Relaxed surfaces of KAl5N4O2 (I-4m2)

Miller indices refer to the conventional cell with roughly a = 3.1 Å, c = 28.8 Å. A slab's termination, or an adsorbate's site, needn't be the most stable one. Unless it was free, the lattice is the bulk crystal's, which may come from another functional.

A (001) slab (10 Al, 2 K, 8 N and 4 O atoms), relaxed in r2SCAN+rVV10:
24
Lattice="4.3213 0 0 0 4.3213 0 0 0 29.9724" pbc="T T F"
K 1.08 1.08 8.098
O 3.241 1.08 9.615
O 1.08 3.241 9.615
Al 2.185 2.185 10.587
Al 4.297 4.297 10.587
N 1.08 1.08 11.661
N 3.241 3.241 11.697
Al 2.154 0.006 12.78
Al 0.006 2.155 12.78
N 3.241 1.08 13.883
N 1.08 3.241 13.884
Al 4.319 0 14.986
Al 2.163 2.161 14.986
N 1.08 1.08 16.088
N 3.241 3.241 16.09
Al 0.006 2.166 17.192
Al 2.154 4.316 17.192
N 3.241 1.08 18.275
N 1.08 3.241 18.311
Al 4.297 0.024 19.386
Al 2.185 2.136 19.386
O 1.08 1.08 20.358
O 3.241 3.241 20.358
K 1.08 3.241 21.874

A (001) slab (20 Al, 4 K, 16 N and 8 O atoms), relaxed in r2SCAN+rVV10 with the first 26 atoms held:
48
Lattice="4.3213 0 0 0 4.3213 0 0 0 44.3848" pbc="T T F"
Al 0 0 14.986
Al 2.161 2.161 14.986
N 1.08 1.08 16.089
N 3.241 3.241 16.089
Al 2.161 0 17.192
Al 0 2.161 17.192
N 3.241 1.08 18.293
N 1.08 3.241 18.293
Al 0 0 19.383
Al 2.161 2.161 19.383
O 1.08 1.08 20.361
O 3.241 3.241 20.361
K 3.241 1.08 22.192
K 1.08 3.241 22.192
O 1.08 1.08 24.024
O 3.241 3.241 24.024
Al 2.161 0 25.001
Al 0 2.161 25.001
N 3.241 1.08 26.092
N 1.08 3.241 26.092
Al 0 0 27.193
Al 2.161 2.161 27.193
N 1.08 1.08 28.296
N 3.241 3.241 28.296
Al 2.161 0 29.399
Al 0 2.161 29.399
K 1.08 1.08 8.098
O 3.241 1.08 9.615
O 1.08 3.241 9.615
Al 2.185 2.185 10.587
Al 4.297 4.297 10.587
N 1.08 1.08 11.661
N 3.241 3.241 11.697
Al 2.154 0.006 12.78
Al 0.006 2.155 12.78
N 3.241 1.08 13.883
N 1.08 3.241 13.884
N 3.241 1.08 30.501
N 1.08 3.241 30.502
Al 2.167 2.166 31.605
Al 4.315 4.316 31.605
N 1.08 1.08 32.687
N 3.241 3.241 32.724
Al 2.136 0.024 33.798
Al 0.024 2.136 33.798
O 3.241 1.08 34.77
O 1.08 3.241 34.77
K 3.241 3.241 36.287
